Relaxed crystal structures

BeMo2O7 (C2), relaxed in r2SCAN:
{"group": "C2", "cell": {"a": 9.479, "b": 4.168, "c": 8.911, "beta": 124.24}, "sites": [["Be", "2b", 0, 0.75, 0.5], ["Mo", "4c", 0.1074, 0.085, 0.247], ["O", "2a", 0, -0.0196, 0], ["O", "4c", 0.0935, 0.4942, 0.2306], ["O", "4c", 0.3291, 0.0239, 0.3883], ["O", "4c", 0.0051, 0.9754, 0.354]]}

BeV2O6 (C222), relaxed in PBE:
{"group": "C222", "cell": {"a": 3.682, "b": 9.393, "c": 6.468}, "sites": [["Be", "2a", 0, 0, 0], ["V", "4k", 0.25, 0.25, 0.3039], ["O", "4k", 0.25, 0.25, 0.6111], ["O", "8l", 0.2272, 0.1059, 0.1559]]}

BeW2O7 (C2), relaxed in r2SCAN:
{"group": "C2", "cell": {"a": 9.621, "b": 3.938, "c": 9.122, "beta": 124.04}, "sites": [["Be", "2b", 0, 0.75, 0.5], ["W", "4c", 0.1096, 0.0577, 0.2463], ["O", "2a", 0, -0.0122, 0], ["O", "4c", 0.0972, 0.5053, 0.2281], ["O", "4c", 0.3297, 0.0183, 0.387], ["O", "4c", 0.011, 0.9794, 0.3587]]}

BeW2O7 (Pnn2), relaxed in r2SCAN:
{"group": "Pnn2", "cell": {"a": 8.069, "b": 8.147, "c": 3.922}, "sites": [["Be", "2b", 0, 0.5, 0.75], ["W", "4c", 0.1594, 0.1653, 0.0577], ["O", "2a", 0, 0, 0.9896], ["O", "4c", 0.1471, 0.1576, 0.5071], ["O", "4c", 0.372, 0.1133, 0.02], ["O", "4c", 0.1152, 0.3755, 0.9776]]}

BeMo2O7 (C2), relaxed in r2SCAN:
{"group": "C2", "cell": {"a": 8.957, "b": 3.858, "c": 6.81, "beta": 104.53}, "sites": [["Be", "2b", 0, 0.25, 0.5], ["Mo", "4c", 0.1949, 0.0341, 0.1861], ["O", "2a", 0, -0.0477, 0], ["O", "4c", 0.289, 0.9813, 0.885], ["O", "4c", 0.1195, 0.0372, 0.3971], ["O", "4c", 0.3914, 0.9585, 0.316]]}

BeW2O7 (Pnn2), relaxed in PBE:
{"group": "Pnn2", "cell": {"a": 8.172, "b": 8.257, "c": 3.984}, "sites": [["Be", "2b", 0, 0.5, 0.75], ["W", "4c", 0.1576, 0.164, 0.0606], ["O", "2a", 0, 0, 0.9877], ["O", "4c", 0.1452, 0.1572, 0.5044], ["O", "4c", 0.3684, 0.1095, 0.0223], ["O", "4c", 0.1111, 0.3719, 0.9744]]}
